Relaxed structures: P-3m1 Co2AlSi2(0001) on Fm-3m CoSi2(111)

1 cell of Co2AlSi2(0001) on 1 of CoSi2(111), with [2-1-10] along [10-1]; the film is strained by −3.4% and −3.4% in the plane and +2.2% along its normal. The learned potential PET-MAD placed the film on the substrate, for up to three pairs of terminations. DFT then relaxed up to 6 Å on each side of the interface, with the rest of the substrate held and the rest of the film rigid, and the same atoms of each slab alone.

The interface (3 Al, 10 Co and 14 Si atoms), relaxed in r2SCAN+rVV10:
27
Lattice="3.7533 0 0 -1.8766 3.2504 0 0 0 38.4" pbc="T T F"
Si -0.005 2.168 6.954
Co 1.873 3.248 7.572
Si 1.873 1.083 8.348
Si 3.75 0.001 9.872
Co 1.87 1.084 10.645
Si -0.003 2.168 11.412
Si 1.854 1.096 12.949
Co -0.018 2.177 13.701
Si 3.742 0.006 14.46
Si -0.022 2.179 15.997
Co 3.734 0.01 16.757
Si 1.86 1.093 17.551
Si 3.736 0.009 19.009
Co 1.861 1.092 19.861
Al -0.016 2.176 20.627
Co 3.737 0.009 21.416
Si 1.862 1.092 22.27
Si 3.736 0.009 23.675
Co 1.859 1.093 24.535
Al -0.017 2.176 25.313
Co 3.736 0.009 26.092
Si 1.859 1.094 26.941
Si 3.735 0.012 28.366
Co 1.858 1.096 29.183
Al -0.019 2.18 30.051
Co 3.736 0.012 30.783
Si 1.859 1.096 31.541

The strained slab of P-3m1 Co2AlSi2(0001) alone (3 Al, 6 Co and 6 Si atoms), relaxed in r2SCAN+rVV10:
15
Lattice="3.7533 0 0 -1.8766 3.2504 0 0 0 25.6" pbc="T T F"
Si 3.749 0.004 6.552
Co 1.875 1.086 7.308
Al -0.004 2.171 8.064
Co 3.747 0.005 8.907
Si 1.874 1.087 9.746
Si 3.749 0.003 11.163
Co 1.872 1.087 12.022
Al -0.004 2.17 12.799
Co 3.749 0.003 13.578
Si 1.872 1.088 14.427
Si 3.747 0.006 15.852
Co 1.871 1.09 16.669
Al -0.006 2.174 17.537
Co 3.749 0.006 18.27
Si 1.871 1.09 19.027
